Crystal record: Ca4Pd4ZnHg (C2/m)

Ca4Pd4ZnHg was built from Ca2Pd2Zn (Immm; itself a constructed crystal) by replacing 50% of the Zn by Ag in an ordered pattern, then replacing Ag by Hg.

We optimised the atoms and lattice with plane-wave r2SCAN in our DFT code, keeping the symmetry. For comparison we relaxed it with the hybrid HSE06 (our DFT code), PBEsol (our DFT code) and the machine-learned potential PET-OMat-S.

Computing times, on virtual CPUs of a shared Intel Xeon server
Method | k-points | One run
r2SCAN (our DFT code) | 7×7×5 | 3.7 min on 2 CPUs
PBEsol (our DFT code) | 7×7×5 | 3.1 min on 1 CPU
MS0 (VASP) | 7×7×5 | not given
r2SCAN+SOC (our DFT code) | 7×7×5 | 4.3 min on 6 CPUs
HSE06 (our DFT code) | 7×7×5 | 2.5 min on 16 CPUs
PET-OMat-S | n/a | 1.1 s on 1 CPU
One run is the wall time to compute the 10-atom cell from scratch, at fixed geometry with those k-points, plus any analysis of its bands, orbitals and charges, which differs between methods.

HSE06 tends to make a metal's bands too wide and its moments too large, so a GGA is often nearer to measurement. The density of states is a broadened average over interpolated bands, and can be 20% or more from the value at the Fermi level itself.

data_Ca4Pd4ZnHg
_symmetry_space_group_name_H-M 'C2/m'
_symmetry_Int_Tables_number 12
_cell_length_a 7.247
_cell_length_b 8.627
_cell_length_c 7.246
_cell_angle_alpha 90
_cell_angle_beta 105.11
_cell_angle_gamma 90
loop_
_atom_site_label
_atom_site_fract_x
_atom_site_fract_y
_atom_site_fract_z
Ca1 0.2533 0.2998 0.251
Hg1 0 0 0
Zn1 0 0.5 0.5
Pd1 0.396 0 0.1327
Pd2 0.1335 0 0.3955

Formation energy (eV/atom): r2SCAN gives −0.705, HSE06 gives −0.772, PBEsol gives −0.670, PET-OMat-S gives −0.684
Volume per atom (Å³): r2SCAN gives 21.87, HSE06 gives 22.38, PBEsol gives 21.32, PET-OMat-S gives 22.57
Bulk modulus (GPa): PBEsol gives 71, PET-OMat-S gives 60
Density of states at E_F (states/eV per atom): r2SCAN gives 0.41, HSE06 gives 0.35, PBEsol gives 0.42
Shear modulus (GPa): PBEsol gives 28, PET-OMat-S gives 24
Debye temperature from elasticity (K): PBEsol gives 248, PET-OMat-S gives 230

It has no band gap in r2SCAN. It has none in HSE06 either.

At 0 K, r2SCAN finds no imaginary vibration at the zone centre.